Relaxed structures from a DFT study of these cases:
- bulk monoclinic (P21/c) ZrO2; clamped to the polar phase's lattice in its (001) plane, twofold axis a along the polar phase's long axis
- bulk fluorite-type CoSi2; stress-free
- a shorted capacitor of monoclinic (P21/c) ZrO2 (001) between Si-ended CoSi2(001) electrodes; 8 cation planes thick, clamped to the polar phase's lattice, twofold axis a along the polar phase's long axis, fluorite-type CoSi2 strained to fit the film, abrupt single-domain model

They can include metastable forms, forms that only their symmetry keeps from distorting, and reference structures, such as a clean host or a free molecule. Many lattices were held, and may come from another functional. Learned potentials proposed many of the starting structures, and made any amorphous part.

The film's bulk crystal (ZrO2), relaxed in r2SCAN+rVV10 with the lattice of its (001) plane held:
{"group": "P2_1/c", "cell": {"a": 5.059, "b": 5.269, "c": 5.269, "beta": 98.54}, "sites": [["O", "4e", 0.0544, 0.7401, 0.5182], ["O", "4e", 0.4209, 0.1487, 0.6706], ["Zr", "4e", 0.2226, 0.0412, 0.2891]]}

A periodic stack of film and electrode (6 Co, 32 O, 16 Si and 16 Zr atoms), relaxed in r2SCAN+rVV10 with its third lattice vector free:
70
Lattice="0 5.0591 0 -5.2694 0 0 -0.0394 -0.4076 31.8503" pbc="T T T"
Zr -2.46 2.439 0.019
O -3.728 3.939 0.573
O -1.338 0.94 0.978
O -3.993 1.301 1.412
O -1.524 3.34 1.801
Zr -2.843 4.88 2.338
Zr -0.201 2.067 2.698
O -4.227 3.646 3.162
O -1.313 0.52 3.674
O -3.885 0.956 4.009
O -0.959 2.863 4.569
Zr -5.012 4.497 4.981
Zr -2.389 1.645 5.365
O -3.566 3.293 5.754
O -1.265 0.101 6.349
O -3.972 0.573 6.635
O -1.682 2.423 7.263
Zr -2.843 4.094 7.62
Zr -0.205 1.234 8.014
O -4.325 2.909 8.367
O -1.333 4.749 9.002
O -3.893 0.172 9.274
O -0.902 2.013 9.909
Zr -5.021 3.688 10.261
Zr -2.383 0.828 10.655
O -3.545 2.498 11.013
O -1.256 4.347 11.642
O -3.962 4.82 11.927
O -1.663 1.627 12.523
Zr -2.839 3.275 12.91
Zr -0.215 0.422 13.295
O -4.271 2.057 13.706
O -1.343 3.962 14.267
O -3.916 4.399 14.601
O -1.002 1.27 15.116
Zr -5.029 2.851 15.577
Zr -2.386 0.036 15.937
O -3.706 1.576 16.471
O -1.242 3.612 16.865
O -3.898 3.974 17.296
O -1.507 0.973 17.705
Zr -2.78 2.472 18.254
Zr -0.133 -0.237 18.522
O -3.992 1.104 19.235
O -1.353 3.443 19.376
Si -4.045 3.599 20.939
Si -1.227 0.861 21.046
Si -3.8 1.138 20.963
Si -1.533 3.3 21.066
Co -5.263 2.253 22.26
Co -2.665 4.764 22.268
Si -3.966 0.98 23.707
Si -1.323 0.972 23.683
Si -3.97 3.509 23.689
Si -1.329 3.504 23.721
Co -5.281 -0.288 25.062
Co -2.648 2.24 25.062
Si -3.963 0.978 26.405
Si -1.325 0.972 26.435
Si -3.972 3.508 26.442
Si -1.327 3.502 26.416
Co -2.622 -0.287 27.855
Co -0.035 2.236 27.865
Si -3.831 1.112 29.052
Si -4.06 3.605 29.083
Si -1.253 0.879 29.185
Si -1.539 3.304 29.17
O -3.925 1.053 30.752
O -1.282 3.393 30.89
Zr -5.148 -0.323 31.606
